Relaxed structures from a DFT study of the ligand transfer O* + SOCl2 → O-SOCl* + Cl*, which hands Cl to a top Mg atom (originally bonded to 5 O) on bare MgO(100)

They can include metastable forms and reference structures, such as a clean host or a free molecule. Learned potentials proposed many of the starting structures, and made any amorphous part.

A slab (Cl2Mg48O49S), relaxed in r2SCAN+rVV10 with the first 32 atoms held:
100
Lattice="11.8655 0 0 0 11.8655 0 0 0 20" pbc="T T F"
O 1.464 1.476 6
O 4.431 1.476 6
O 7.397 1.476 6
O 10.364 1.476 6
Mg 2.948 2.96 6.04
Mg 5.915 2.96 6.04
Mg 8.881 2.96 6.04
Mg 11.847 2.96 6.04
O 1.464 4.442 6
O 4.431 4.442 6
O 7.397 4.442 6
O 10.364 4.442 6
Mg 2.948 5.926 6.04
Mg 5.915 5.926 6.04
Mg 8.881 5.926 6.04
Mg 11.847 5.926 6.04
O 1.464 7.408 6
O 4.431 7.408 6
O 7.397 7.408 6
O 10.364 7.408 6
Mg 2.948 8.892 6.04
Mg 5.915 8.892 6.04
Mg 8.881 8.892 6.04
Mg 11.847 8.892 6.04
O 1.464 10.375 6
O 4.431 10.375 6
O 7.397 10.375 6
O 10.364 10.375 6
Mg 2.948 11.859 6.04
Mg 5.915 11.859 6.04
Mg 8.881 11.859 6.04
Mg 11.847 11.859 6.04
Mg 4.424 4.449 8.005
O 5.918 -0.001 8.116
Mg 1.456 1.468 8.118
Mg 4.424 1.48 8.146
Mg 7.408 1.465 8.117
Mg 10.366 1.473 8.118
O 8.874 2.956 8.116
O 11.848 2.96 8.115
Mg 7.394 4.45 8.146
Mg 10.367 4.443 8.114
O 8.88 5.923 8.114
O 11.851 5.928 8.116
Mg 1.457 7.416 8.122
Mg 7.405 7.417 8.118
Mg 10.364 7.413 8.117
O 2.946 8.887 8.116
O 5.914 8.891 8.114
O 8.888 8.9 8.104
O 11.844 8.895 8.11
Mg 1.461 10.375 8.117
Mg 4.431 10.372 8.114
Mg 7.401 10.373 8.118
Mg 10.364 10.375 8.109
O 2.95 11.859 8.114
O 8.88 11.859 8.114
O 11.839 11.851 8.104
O 2.981 2.987 8.175
O 5.884 2.99 8.167
Mg 1.476 4.44 8.155
O 2.974 5.899 8.174
O 5.886 5.892 8.175
Mg 4.434 7.398 8.156
O 1.417 1.423 10.175
O 4.448 1.483 10.218
O 7.421 1.453 10.239
O 10.358 1.476 10.229
Mg 6.014 2.86 10.249
Mg 8.903 2.96 10.201
Mg 11.834 2.953 10.21
O 1.48 4.446 10.214
O 7.391 4.425 10.218
O 10.365 4.442 10.228
Mg 8.902 5.933 10.208
Mg 11.825 5.927 10.202
O 4.428 7.394 10.215
O 10.366 7.409 10.227
O 1.422 7.451 10.223
O 7.449 7.456 10.177
Mg 2.947 8.913 10.202
Mg 5.921 8.905 10.209
Mg 8.891 8.901 10.194
Mg 11.838 8.901 10.2
O 1.464 10.372 10.227
O 4.431 10.374 10.228
O 7.397 10.381 10.229
O 10.363 10.376 10.228
Mg 2.94 11.837 10.208
Mg 5.914 11.836 10.2
Mg 11.838 11.848 10.194
Mg 8.887 11.851 10.203
Mg 2.814 6.06 10.341
Mg 2.818 2.817 10.367
Mg 6.056 6.055 10.367
O 4.534 4.34 10.987
O 3.17 5.705 12.422
S 4.202 4.672 12.502
Cl 2.726 2.707 12.836
Cl 6.164 6.135 12.839

A slab (Cl2Mg48O49S), relaxed in r2SCAN+rVV10 with the first 32 atoms held:
100
Lattice="11.8655 0 0 0 11.8655 0 0 0 20" pbc="T T F"
O 1.464 1.476 6
O 4.431 1.476 6
O 7.397 1.476 6
O 10.364 1.476 6
Mg 2.948 2.96 6.04
Mg 5.915 2.96 6.04
Mg 8.881 2.96 6.04
Mg 11.847 2.96 6.04
O 1.464 4.442 6
O 4.431 4.442 6
O 7.397 4.442 6
O 10.364 4.442 6
Mg 2.948 5.926 6.04
Mg 5.915 5.926 6.04
Mg 8.881 5.926 6.04
Mg 11.847 5.926 6.04
O 1.464 7.408 6
O 4.431 7.408 6
O 7.397 7.408 6
O 10.364 7.408 6
Mg 2.948 8.892 6.04
Mg 5.915 8.892 6.04
Mg 8.881 8.892 6.04
Mg 11.847 8.892 6.04
O 1.464 10.375 6
O 4.431 10.375 6
O 7.397 10.375 6
O 10.364 10.375 6
Mg 2.948 11.859 6.04
Mg 5.915 11.859 6.04
Mg 8.881 11.859 6.04
Mg 11.847 11.859 6.04
Mg 1.463 1.476 8.124
Mg 4.427 1.472 8.116
Mg 7.401 1.482 8.117
Mg 10.364 1.477 8.118
O 2.954 2.955 8.128
O 5.91 2.953 8.131
O 8.879 2.96 8.12
O 11.845 2.962 8.117
Mg 1.463 4.444 8.12
Mg 4.431 4.442 8.123
Mg 7.398 4.444 8.122
Mg 10.364 4.443 8.12
O 2.947 5.926 8.118
O 5.915 5.925 8.12
O 8.88 5.925 8.12
O 11.847 5.926 8.119
Mg 1.464 7.41 8.121
Mg 4.431 7.41 8.121
Mg 7.398 7.407 8.12
Mg 10.365 7.408 8.119
O 2.95 8.895 8.123
O 5.914 8.894 8.12
O 8.882 8.89 8.117
O 11.846 8.891 8.118
Mg 1.463 10.376 8.122
Mg 4.425 10.376 8.123
Mg 7.406 10.367 8.111
Mg 10.366 10.374 8.119
O 2.952 11.861 8.136
O 5.914 11.86 8.115
O 8.879 11.859 8.118
O 11.845 11.858 8.118
O 1.453 1.489 10.22
O 7.394 1.472 10.239
O 10.359 1.476 10.235
Mg 2.927 2.978 10.213
Mg 5.927 2.982 10.226
Mg 8.884 2.96 10.204
Mg 11.842 2.961 10.2
O 1.462 4.448 10.239
O 4.427 4.445 10.232
O 7.399 4.445 10.241
O 10.363 4.443 10.238
Mg 2.946 5.932 10.199
Mg 5.912 5.929 10.202
Mg 8.882 5.926 10.203
Mg 11.846 5.927 10.203
O 1.464 7.409 10.239
O 4.431 7.412 10.238
O 7.398 7.409 10.238
O 10.364 7.409 10.237
Mg 2.945 8.89 10.208
Mg 5.919 8.886 10.205
Mg 8.884 8.89 10.2
Mg 11.845 8.892 10.202
O 1.453 10.367 10.23
O 7.407 10.37 10.226
O 10.362 10.375 10.236
Mg 5.963 11.833 10.152
Mg 8.89 11.857 10.201
Mg 11.838 11.861 10.202
O 4.443 1.472 10.281
O 4.446 10.382 10.25
Mg 2.889 11.844 10.257
O 3.233 0.275 12.481
S 4.666 0.524 12.513
Cl 4.962 2.513 13.176
Cl 5.258 11.448 14.33

A slab (Cl2Mg48O49S), relaxed in r2SCAN+rVV10 with the first 32 atoms held:
100
Lattice="11.8655 0 0 0 11.8655 0 0 0 20" pbc="T T F"
O 1.464 1.476 6
O 4.431 1.476 6
O 7.397 1.476 6
O 10.364 1.476 6
Mg 2.948 2.96 6.04
Mg 5.915 2.96 6.04
Mg 8.881 2.96 6.04
Mg 11.847 2.96 6.04
O 1.464 4.442 6
O 4.431 4.442 6
O 7.397 4.442 6
O 10.364 4.442 6
Mg 2.948 5.926 6.04
Mg 5.915 5.926 6.04
Mg 8.881 5.926 6.04
Mg 11.847 5.926 6.04
O 1.464 7.408 6
O 4.431 7.408 6
O 7.397 7.408 6
O 10.364 7.408 6
Mg 2.948 8.892 6.04
Mg 5.915 8.892 6.04
Mg 8.881 8.892 6.04
Mg 11.847 8.892 6.04
O 1.464 10.375 6
O 4.431 10.375 6
O 7.397 10.375 6
O 10.364 10.375 6
Mg 2.948 11.859 6.04
Mg 5.915 11.859 6.04
Mg 8.881 11.859 6.04
Mg 11.847 11.859 6.04
Mg 7.381 4.437 8.002
Mg 1.473 1.472 8.119
Mg 4.438 1.481 8.128
Mg 10.378 1.458 8.109
O 2.945 2.963 8.116
O 5.947 2.99 8.146
O 11.838 2.958 8.116
Mg 1.472 4.439 8.114
Mg 10.362 4.446 8.141
O 2.952 5.926 8.119
O 11.84 5.925 8.12
Mg 1.468 7.413 8.118
Mg 4.419 7.419 8.117
Mg 7.396 7.403 8.15
Mg 10.375 7.421 8.119
O 2.943 8.894 8.109
O 5.914 8.886 8.117
O 8.882 8.887 8.119
O 11.85 8.895 8.11
Mg 1.468 10.377 8.11
Mg 4.429 10.383 8.121
Mg 7.393 10.381 8.117
Mg 10.367 10.375 8.117
O 2.939 11.85 8.104
O 5.918 11.857 8.119
O 8.886 11.863 8.115
O 11.848 11.856 8.112
Mg 7.373 1.486 8.15
O 8.856 2.991 8.158
Mg 4.449 4.422 8.163
O 5.942 5.9 8.176
O 8.853 5.894 8.179
O 4.378 1.428 10.163
O 10.394 1.448 10.23
O 1.456 1.475 10.227
O 7.43 1.492 10.209
Mg 8.98 2.833 10.207
Mg 2.94 2.947 10.216
Mg 0.006 2.952 10.198
O 1.459 4.442 10.23
O 4.443 4.449 10.232
O 10.338 4.422 10.231
Mg 0.01 5.929 10.202
Mg 2.928 5.924 10.205
O 1.465 7.408 10.23
O 4.391 7.448 10.215
O 7.396 7.391 10.223
O 10.409 7.449 10.218
Mg 2.94 8.905 10.197
Mg 5.907 8.917 10.204
Mg 8.882 8.919 10.203
Mg 11.859 8.904 10.199
O 1.463 10.375 10.228
O 4.43 10.371 10.23
O 7.397 10.374 10.231
O 10.364 10.378 10.23
Mg 8.877 11.838 10.202
Mg 2.944 11.853 10.199
Mg 5.903 11.855 10.238
Mg 11.858 11.85 10.201
Mg 5.78 6.04 10.291
Mg 9.014 6.062 10.316
Mg 5.772 2.805 10.563
O 7.406 4.414 10.959
O 8.774 5.729 12.425
S 7.686 4.742 12.477
Cl 5.734 2.413 12.904
Cl 5.916 5.966 12.906

A slab (Cl2Mg48O49S), relaxed in r2SCAN+rVV10 with the first 32 atoms held:
100
Lattice="11.8655 0 0 0 11.8655 0 0 0 20" pbc="T T F"
O 1.464 1.476 6
O 4.431 1.476 6
O 7.397 1.476 6
O 10.364 1.476 6
Mg 2.948 2.96 6.04
Mg 5.915 2.96 6.04
Mg 8.881 2.96 6.04
Mg 11.847 2.96 6.04
O 1.464 4.442 6
O 4.431 4.442 6
O 7.397 4.442 6
O 10.364 4.442 6
Mg 2.948 5.926 6.04
Mg 5.915 5.926 6.04
Mg 8.881 5.926 6.04
Mg 11.847 5.926 6.04
O 1.464 7.408 6
O 4.431 7.408 6
O 7.397 7.408 6
O 10.364 7.408 6
Mg 2.948 8.892 6.04
Mg 5.915 8.892 6.04
Mg 8.881 8.892 6.04
Mg 11.847 8.892 6.04
O 1.464 10.375 6
O 4.431 10.375 6
O 7.397 10.375 6
O 10.364 10.375 6
Mg 2.948 11.859 6.04
Mg 5.915 11.859 6.04
Mg 8.881 11.859 6.04
Mg 11.847 11.859 6.04
Mg 4.447 1.482 8.002
Mg 1.467 1.473 8.141
Mg 10.357 1.479 8.114
O 5.881 2.928 8.146
O 8.884 2.956 8.116
O 11.855 2.961 8.116
Mg 4.456 4.432 8.15
Mg 7.391 4.438 8.128
Mg 10.355 4.447 8.118
Mg 1.451 4.46 8.109
O 2.943 5.921 8.115
O 5.911 5.927 8.119
O 8.89 5.934 8.104
O 11.847 5.928 8.112
Mg 1.462 7.408 8.118
Mg 4.436 7.403 8.117
Mg 7.399 7.4 8.121
Mg 10.361 7.407 8.11
O 2.946 8.897 8.119
O 5.915 8.898 8.117
O 8.885 8.889 8.11
O 11.844 8.889 8.11
Mg 1.454 10.363 8.119
Mg 4.432 10.38 8.15
Mg 7.41 10.365 8.117
Mg 10.361 10.371 8.118
O 8.877 11.858 8.119
O 11.854 11.859 8.12
O 2.976 0.024 8.179
O 5.886 0.018 8.176
Mg 7.38 1.497 8.163
O 2.972 2.928 8.158
O 1.491 1.497 10.231
O 7.387 1.47 10.232
O 10.37 1.477 10.23
Mg 8.888 2.972 10.216
Mg 11.823 2.967 10.198
Mg 2.849 3.085 10.206
O 4.399 4.427 10.208
O 10.372 4.444 10.227
O 1.435 4.47 10.23
O 7.451 4.49 10.162
Mg 2.952 5.947 10.202
Mg 5.925 5.929 10.238
Mg 8.884 5.931 10.199
Mg 11.837 5.934 10.201
O 1.465 7.406 10.23
O 4.431 7.41 10.231
O 7.399 7.412 10.23
O 10.366 7.409 10.228
Mg 2.947 8.865 10.204
Mg 5.921 8.867 10.204
Mg 8.888 8.879 10.198
Mg 11.835 8.88 10.199
O 1.42 10.335 10.218
O 7.438 10.336 10.214
O 4.432 10.392 10.223
O 10.363 10.375 10.23
Mg 8.9 11.86 10.205
Mg 11.819 11.855 10.202
Mg 2.815 11.722 10.316
Mg 6.049 11.744 10.291
Mg 6.057 3.113 10.561
O 4.425 1.504 10.957
O 3.057 0.19 12.424
S 4.145 1.177 12.476
Cl 6.096 3.505 12.903
Cl 5.916 11.816 12.903

A slab (Cl2Mg48O49S), relaxed in r2SCAN+rVV10 with the first 32 atoms held:
100
Lattice="11.8655 0 0 0 11.8655 0 0 0 20" pbc="T T F"
O 1.464 1.476 6
O 4.431 1.476 6
O 7.397 1.476 6
O 10.364 1.476 6
Mg 2.948 2.96 6.04
Mg 5.915 2.96 6.04
Mg 8.881 2.96 6.04
Mg 11.847 2.96 6.04
O 1.464 4.442 6
O 4.431 4.442 6
O 7.397 4.442 6
O 10.364 4.442 6
Mg 2.948 5.926 6.04
Mg 5.915 5.926 6.04
Mg 8.881 5.926 6.04
Mg 11.847 5.926 6.04
O 1.464 7.408 6
O 4.431 7.408 6
O 7.397 7.408 6
O 10.364 7.408 6
Mg 2.948 8.892 6.04
Mg 5.915 8.892 6.04
Mg 8.881 8.892 6.04
Mg 11.847 8.892 6.04
O 1.464 10.375 6
O 4.431 10.375 6
O 7.397 10.375 6
O 10.364 10.375 6
Mg 2.948 11.859 6.04
Mg 5.915 11.859 6.04
Mg 8.881 11.859 6.04
Mg 11.847 11.859 6.04
Mg 1.463 1.477 7.984
O 2.903 0.012 8.147
Mg 4.46 1.474 8.132
Mg 7.377 1.476 8.121
Mg 10.362 1.477 8.148
O 2.906 2.942 8.138
O 5.906 2.965 8.112
O 8.902 2.969 8.112
Mg 1.463 4.442 8.136
Mg 4.47 4.444 8.123
Mg 7.382 4.425 8.14
Mg 10.345 4.454 8.117
O 2.949 5.92 8.123
O 5.916 5.931 8.119
O 8.876 5.929 8.116
O 11.849 5.92 8.123
Mg 1.469 7.408 8.115
Mg 4.44 7.41 8.124
Mg 7.395 7.409 8.118
Mg 10.351 7.408 8.12
O 2.949 8.897 8.124
O 5.915 8.89 8.121
O 8.875 8.887 8.115
O 11.848 8.894 8.12
Mg 1.467 10.373 8.134
Mg 4.464 10.379 8.132
Mg 7.38 10.394 8.14
Mg 10.342 10.36 8.113
O 8.902 11.848 8.11
O 5.905 11.853 8.113
O 0.014 0.019 8.173
O 0.014 2.932 8.178
O 4.312 1.48 10.13
O 7.46 1.476 10.131
O 10.422 1.471 10.235
Mg 8.845 2.959 10.201
Mg 3.087 3.072 10.179
O 1.48 4.4 10.234
O 4.456 4.477 10.246
O 10.329 4.489 10.225
Mg 2.963 5.945 10.205
Mg 5.927 5.922 10.213
Mg 8.862 5.933 10.208
Mg 11.838 5.951 10.201
O 1.464 7.405 10.237
O 4.43 7.41 10.236
O 7.396 7.41 10.236
O 10.365 7.409 10.233
Mg 2.96 8.873 10.206
Mg 5.925 8.899 10.215
Mg 8.862 8.886 10.206
Mg 11.838 8.865 10.198
O 10.331 10.33 10.218
O 1.469 10.401 10.23
Mg 3.068 11.753 10.219
Mg 8.849 11.858 10.2
Mg 11.705 3.098 10.311
O 7.399 4.444 10.25
O 4.449 10.346 10.254
O 7.399 10.375 10.251
Mg 11.721 11.721 10.271
Mg 5.943 0.056 10.44
Mg 5.946 2.898 10.438
O 1.558 1.404 10.978
S 1.246 1.716 12.472
O 0.271 2.803 12.452
Cl 5.833 1.475 12.659
Cl 0.063 11.799 12.949

A slab (Cl2Mg48O49S), relaxed in r2SCAN+rVV10 with the first 32 atoms held:
100
Lattice="11.8655 0 0 0 11.8655 0 0 0 20" pbc="T T F"
O 1.464 1.476 6
O 4.431 1.476 6
O 7.397 1.476 6
O 10.364 1.476 6
Mg 2.948 2.96 6.04
Mg 5.915 2.96 6.04
Mg 8.881 2.96 6.04
Mg 11.847 2.96 6.04
O 1.464 4.442 6
O 4.431 4.442 6
O 7.397 4.442 6
O 10.364 4.442 6
Mg 2.948 5.926 6.04
Mg 5.915 5.926 6.04
Mg 8.881 5.926 6.04
Mg 11.847 5.926 6.04
O 1.464 7.408 6
O 4.431 7.408 6
O 7.397 7.408 6
O 10.364 7.408 6
Mg 2.948 8.892 6.04
Mg 5.915 8.892 6.04
Mg 8.881 8.892 6.04
Mg 11.847 8.892 6.04
O 1.464 10.375 6
O 4.431 10.375 6
O 7.397 10.375 6
O 10.364 10.375 6
Mg 2.948 11.859 6.04
Mg 5.915 11.859 6.04
Mg 8.881 11.859 6.04
Mg 11.847 11.859 6.04
Mg 1.458 1.483 8.005
Mg 4.428 1.484 8.146
Mg 7.4 1.476 8.114
O 5.913 2.957 8.114
O 8.885 2.961 8.116
Mg 7.398 4.447 8.117
Mg 4.439 4.451 8.118
Mg 10.356 4.45 8.121
O 2.947 5.924 8.114
O 5.921 5.934 8.104
O 8.878 5.928 8.11
O 11.845 5.921 8.116
Mg 1.465 7.406 8.114
Mg 4.434 7.407 8.118
Mg 7.397 7.409 8.11
Mg 10.36 7.408 8.117
O 2.952 8.898 8.116
O 5.914 8.893 8.114
O 8.872 8.885 8.104
O 11.849 8.893 8.114
Mg 1.457 10.378 8.146
Mg 4.442 10.364 8.117
Mg 7.399 10.372 8.118
Mg 10.355 10.367 8.118
O 5.908 11.855 8.116
O 8.882 11.859 8.114
O 0.015 0.021 8.175
O 2.918 0.023 8.167
Mg 10.375 1.473 8.155
O 0.008 2.933 8.174
O 2.92 2.926 8.175
Mg 1.467 4.431 8.156
O 4.425 1.459 10.218
O 7.399 1.476 10.228
O 10.379 1.48 10.214
Mg 5.936 2.967 10.207
Mg 8.859 2.961 10.202
O 1.461 4.428 10.215
O 7.4 4.443 10.227
O 4.483 4.49 10.177
O 10.321 4.485 10.223
Mg 2.954 5.939 10.209
Mg 5.924 5.935 10.194
Mg 8.871 5.935 10.2
Mg 11.845 5.947 10.202
O 1.464 7.408 10.227
O 4.431 7.414 10.229
O 7.396 7.41 10.228
O 10.363 7.406 10.227
Mg 2.948 8.869 10.201
Mg 5.921 8.885 10.203
Mg 8.871 8.882 10.194
Mg 11.839 8.871 10.208
O 10.316 10.322 10.175
O 1.482 10.382 10.218
O 4.454 10.352 10.239
O 7.392 10.375 10.229
Mg 3.047 11.759 10.249
Mg 5.937 11.859 10.2
Mg 8.868 11.852 10.21
Mg 11.713 3.093 10.341
Mg 3.09 3.088 10.368
Mg 11.717 11.716 10.367
O 1.567 1.374 10.987
O 0.204 2.739 12.422
S 1.235 1.705 12.502
Cl 3.197 3.169 12.839
Cl 11.626 11.606 12.835

A slab (Cl2Mg48O49S), relaxed in r2SCAN+rVV10 with the first 32 atoms held:
100
Lattice="11.8655 0 0 0 11.8655 0 0 0 20" pbc="T T F"
O 1.464 1.476 6
O 4.431 1.476 6
O 7.397 1.476 6
O 10.364 1.476 6
Mg 2.948 2.96 6.04
Mg 5.915 2.96 6.04
Mg 8.881 2.96 6.04
Mg 11.847 2.96 6.04
O 1.464 4.442 6
O 4.431 4.442 6
O 7.397 4.442 6
O 10.364 4.442 6
Mg 2.948 5.926 6.04
Mg 5.915 5.926 6.04
Mg 8.881 5.926 6.04
Mg 11.847 5.926 6.04
O 1.464 7.408 6
O 4.431 7.408 6
O 7.397 7.408 6
O 10.364 7.408 6
Mg 2.948 8.892 6.04
Mg 5.915 8.892 6.04
Mg 8.881 8.892 6.04
Mg 11.847 8.892 6.04
O 1.464 10.375 6
O 4.431 10.375 6
O 7.397 10.375 6
O 10.364 10.375 6
Mg 2.948 11.859 6.04
Mg 5.915 11.859 6.04
Mg 8.881 11.859 6.04
Mg 11.847 11.859 6.04
Mg 1.465 1.477 8.119
Mg 4.431 1.477 8.119
Mg 7.398 1.476 8.119
Mg 10.364 1.476 8.119
O 2.947 2.956 8.121
O 5.916 2.958 8.119
O 8.881 2.959 8.121
O 11.846 2.957 8.12
Mg 1.468 4.446 8.124
Mg 4.427 4.447 8.124
Mg 7.397 4.443 8.119
Mg 10.365 4.442 8.119
O 2.947 5.926 8.127
O 5.917 5.926 8.121
O 8.881 5.926 8.12
O 11.845 5.926 8.119
Mg 1.468 7.406 8.124
Mg 4.428 7.405 8.124
Mg 7.397 7.409 8.119
Mg 10.365 7.409 8.119
O 2.948 8.894 8.119
O 5.916 8.893 8.12
O 8.88 8.892 8.121
O 11.845 8.894 8.119
Mg 1.464 10.374 8.119
Mg 4.431 10.374 8.119
Mg 7.397 10.375 8.12
Mg 10.364 10.375 8.12
O 2.948 11.858 8.12
O 5.915 11.858 8.121
O 8.881 11.858 8.121
O 11.847 11.859 8.121
O 1.465 1.473 10.245
O 4.432 1.472 10.243
O 7.398 1.476 10.243
O 10.364 1.476 10.243
Mg 2.946 2.961 10.202
Mg 5.915 2.959 10.195
Mg 8.882 2.959 10.199
Mg 11.848 2.96 10.198
O 1.456 4.436 10.236
O 4.437 4.437 10.228
O 7.402 4.441 10.243
O 10.363 4.442 10.243
Mg 5.912 5.927 10.202
Mg 8.883 5.926 10.196
Mg 11.849 5.926 10.197
O 1.457 7.417 10.233
O 4.438 7.417 10.236
O 7.4 7.408 10.245
O 10.362 7.409 10.242
Mg 2.947 8.89 10.197
Mg 5.913 8.891 10.198
Mg 8.881 8.891 10.199
Mg 11.848 8.891 10.198
O 1.465 10.377 10.242
O 4.431 10.376 10.243
O 7.398 10.375 10.243
O 10.364 10.375 10.243
Mg 2.948 11.856 10.196
Mg 5.914 11.857 10.199
Mg 8.881 11.858 10.2
Mg 11.848 11.858 10.2
Mg 2.943 5.93 10.255
O 2.991 5.88 12.548
Cl 3.523 3.108 13.166
Cl 5.765 5.362 13.168
S 3.716 5.158 13.567

A slab (Cl2Mg48O49S), relaxed in r2SCAN+rVV10 with the first 32 atoms held:
100
Lattice="11.8655 0 0 0 11.8655 0 0 0 20" pbc="T T F"
O 1.464 1.476 6
O 4.431 1.476 6
O 7.397 1.476 6
O 10.364 1.476 6
Mg 2.948 2.96 6.04
Mg 5.915 2.96 6.04
Mg 8.881 2.96 6.04
Mg 11.847 2.96 6.04
O 1.464 4.442 6
O 4.431 4.442 6
O 7.397 4.442 6
O 10.364 4.442 6
Mg 2.948 5.926 6.04
Mg 5.915 5.926 6.04
Mg 8.881 5.926 6.04
Mg 11.847 5.926 6.04
O 1.464 7.408 6
O 4.431 7.408 6
O 7.397 7.408 6
O 10.364 7.408 6
Mg 2.948 8.892 6.04
Mg 5.915 8.892 6.04
Mg 8.881 8.892 6.04
Mg 11.847 8.892 6.04
O 1.464 10.375 6
O 4.431 10.375 6
O 7.397 10.375 6
O 10.364 10.375 6
Mg 2.948 11.859 6.04
Mg 5.915 11.859 6.04
Mg 8.881 11.859 6.04
Mg 11.847 11.859 6.04
Mg 1.464 1.477 8.121
Mg 4.431 1.477 8.121
Mg 7.398 1.475 8.12
Mg 10.365 1.475 8.119
O 2.95 2.962 8.123
O 5.914 2.961 8.12
O 8.882 2.957 8.117
O 11.846 2.958 8.118
Mg 1.463 4.443 8.123
Mg 4.425 4.444 8.124
Mg 7.406 4.434 8.111
Mg 10.366 4.442 8.119
O 2.952 5.929 8.136
O 5.914 5.927 8.115
O 8.879 5.926 8.118
O 11.845 5.925 8.118
Mg 1.464 7.409 8.125
Mg 4.427 7.405 8.115
Mg 7.401 7.415 8.118
Mg 10.364 7.41 8.118
O 2.954 8.887 8.128
O 5.91 8.886 8.131
O 8.878 8.893 8.12
O 11.845 8.895 8.116
Mg 1.463 10.377 8.12
Mg 4.431 10.375 8.124
Mg 7.398 10.376 8.122
Mg 10.364 10.376 8.12
O 2.947 11.859 8.118
O 5.915 11.858 8.12
O 8.88 11.858 8.12
O 11.846 11.859 8.119
O 1.465 1.476 10.238
O 4.431 1.479 10.239
O 7.398 1.476 10.238
O 10.364 1.476 10.238
Mg 2.945 2.957 10.208
Mg 5.919 2.953 10.204
Mg 8.884 2.957 10.2
Mg 11.846 2.959 10.202
O 1.453 4.434 10.23
O 4.446 4.449 10.249
O 7.407 4.437 10.227
O 10.362 4.442 10.236
Mg 5.963 5.898 10.152
Mg 8.889 5.924 10.201
Mg 11.839 5.928 10.202
O 1.452 7.421 10.219
O 7.395 7.405 10.239
O 10.359 7.409 10.236
Mg 2.927 8.912 10.211
Mg 5.929 8.916 10.226
Mg 8.884 8.892 10.204
Mg 11.842 8.893 10.199
O 1.461 10.381 10.238
O 4.427 10.379 10.23
O 7.399 10.378 10.241
O 10.363 10.375 10.238
Mg 2.947 11.863 10.201
Mg 5.913 11.862 10.202
Mg 8.882 11.859 10.203
Mg 11.846 11.86 10.202
Mg 2.89 5.911 10.258
O 4.443 7.405 10.283
O 3.237 6.218 12.481
S 4.668 6.478 12.511
Cl 4.952 8.477 13.149
Cl 5.261 5.566 14.345

A slab (Cl2Mg48O49S), relaxed in r2SCAN+rVV10 with the first 32 atoms held:
100
Lattice="11.8655 0 0 0 11.8655 0 0 0 20" pbc="T T F"
O 1.464 1.476 6
O 4.431 1.476 6
O 7.397 1.476 6
O 10.364 1.476 6
Mg 2.948 2.96 6.04
Mg 5.915 2.96 6.04
Mg 8.881 2.96 6.04
Mg 11.847 2.96 6.04
O 1.464 4.442 6
O 4.431 4.442 6
O 7.397 4.442 6
O 10.364 4.442 6
Mg 2.948 5.926 6.04
Mg 5.915 5.926 6.04
Mg 8.881 5.926 6.04
Mg 11.847 5.926 6.04
O 1.464 7.408 6
O 4.431 7.408 6
O 7.397 7.408 6
O 10.364 7.408 6
Mg 2.948 8.892 6.04
Mg 5.915 8.892 6.04
Mg 8.881 8.892 6.04
Mg 11.847 8.892 6.04
O 1.464 10.375 6
O 4.431 10.375 6
O 7.397 10.375 6
O 10.364 10.375 6
Mg 2.948 11.859 6.04
Mg 5.915 11.859 6.04
Mg 8.881 11.859 6.04
Mg 11.847 11.859 6.04
Mg 4.447 4.437 8.002
Mg 1.451 1.458 8.109
Mg 7.391 1.481 8.129
Mg 10.355 1.471 8.118
O 5.881 2.99 8.146
O 8.884 2.963 8.116
O 11.856 2.957 8.116
Mg 1.467 4.446 8.141
Mg 10.357 4.439 8.114
O 8.877 5.926 8.118
O 11.854 5.925 8.12
Mg 1.454 7.421 8.119
Mg 4.432 7.404 8.149
Mg 7.41 7.418 8.117
Mg 10.361 7.412 8.118
O 2.946 8.887 8.119
O 5.915 8.886 8.117
O 8.885 8.894 8.11
O 11.844 8.895 8.11
Mg 1.462 10.376 8.118
Mg 4.436 10.381 8.117
Mg 7.4 10.383 8.121
Mg 10.361 10.377 8.11
O 2.943 11.863 8.115
O 5.911 11.857 8.119
O 8.89 11.85 8.104
O 11.847 11.856 8.112
Mg 4.456 1.487 8.15
O 2.973 2.991 8.158
Mg 7.38 4.422 8.163
O 2.976 5.894 8.179
O 5.886 5.9 8.176
O 1.435 1.448 10.23
O 7.45 1.428 10.163
O 4.399 1.492 10.209
O 10.372 1.475 10.227
Mg 2.849 2.834 10.207
Mg 8.889 2.946 10.217
Mg 11.823 2.952 10.198
O 1.492 4.422 10.231
O 7.387 4.449 10.232
O 10.37 4.442 10.23
Mg 8.9 5.924 10.205
Mg 11.819 5.929 10.202
O 1.42 7.449 10.218
O 4.433 7.392 10.222
O 7.438 7.448 10.214
O 10.364 7.408 10.23
Mg 2.947 8.918 10.203
Mg 5.921 8.916 10.204
Mg 8.888 8.904 10.198
Mg 11.835 8.903 10.199
O 1.465 10.378 10.23
O 4.431 10.374 10.231
O 7.398 10.371 10.23
O 10.366 10.374 10.229
Mg 2.951 11.838 10.202
Mg 5.926 11.855 10.237
Mg 8.884 11.853 10.2
Mg 11.836 11.85 10.201
Mg 6.049 6.039 10.29
Mg 2.815 6.063 10.316
Mg 6.057 2.805 10.563
O 4.425 4.417 10.959
O 3.056 5.73 12.425
S 4.147 4.746 12.478
Cl 6.098 2.421 12.905
Cl 5.917 5.975 12.902
